Relaxed structures: WMo11

In WMo11, every W atom was replaced by Co or Nb. Each began in the structure of WMo11, and the atoms and the lattice relaxed within its symmetry.

CoMo11 (Immm), spin-polarized, relaxed in PBEsol (VASP):
{"group": "Immm", "cell": {"a": 4.388, "b": 6.23, "c": 13.166}, "sites": [["Co", "2a", 0, 0, 0], ["Mo", "2d", 0, 0.5, 0], ["Mo", "4h", 0, 0.2485, 0.5], ["Mo", "4i", 0, 0, 0.3323], ["Mo", "4j", 0, 0.5, 0.3384], ["Mo", "8l", 0, 0.2504, 0.1665]]}

NbMo11 (Immm), relaxed in PBEsol (VASP):
{"group": "Immm", "cell": {"a": 4.443, "b": 6.276, "c": 13.339}, "sites": [["Mo", "2d", 0, 0.5, 0], ["Mo", "4h", 0, 0.2479, 0.5], ["Mo", "4i", 0, 0, 0.3336], ["Mo", "4j", 0, 0.5, 0.3322], ["Mo", "8l", 0, 0.251, 0.1678], ["Nb", "2a", 0, 0, 0]]}
